Relaxed crystal structures

Zr2CdN (Cmcm), relaxed in r2SCAN:
{"group": "Cmcm", "cell": {"a": 3.288, "b": 18.119, "c": 4.571}, "sites": [["Zr", "4c", 0, 0.117, 0.25], ["Zr", "4c", 0, 0.288, 0.25], ["Cd", "4c", 0, 0.4574, 0.25], ["N", "4c", 0, 0.7007, 0.25]]}

Hf2CdN (Cmcm), relaxed in r2SCAN:
{"group": "Cmcm", "cell": {"a": 3.234, "b": 17.969, "c": 4.508}, "sites": [["Hf", "4c", 0, 0.1181, 0.25], ["Hf", "4c", 0, 0.2891, 0.25], ["Cd", "4c", 0, 0.457, 0.25], ["N", "4c", 0, 0.7016, 0.25]]}

Hf2HgN (Cmcm), relaxed in r2SCAN:
{"group": "Cmcm", "cell": {"a": 3.247, "b": 17.795, "c": 4.5}, "sites": [["Hf", "4c", 0, 0.1157, 0.25], ["Hf", "4c", 0, 0.2885, 0.25], ["Hg", "4c", 0, 0.4531, 0.25], ["N", "4c", 0, 0.7002, 0.25]]}

MgHf2N (Cmcm), relaxed in r2SCAN:
{"group": "Cmcm", "cell": {"a": 3.218, "b": 18.335, "c": 4.546}, "sites": [["Hf", "4c", 0, 0.1216, 0.25], ["Hf", "4c", 0, 0.2896, 0.25], ["Mg", "4c", 0, 0.4588, 0.25], ["N", "4c", 0, 0.7038, 0.25]]}

Hf2HgN (Cmcm), relaxed in LDA:
{"group": "Cmcm", "cell": {"a": 3.189, "b": 17.45, "c": 4.451}, "sites": [["Hf", "4c", 0, 0.1142, 0.25], ["Hf", "4c", 0, 0.2882, 0.25], ["Hg", "4c", 0, 0.4531, 0.25], ["N", "4c", 0, 0.7001, 0.25]]}
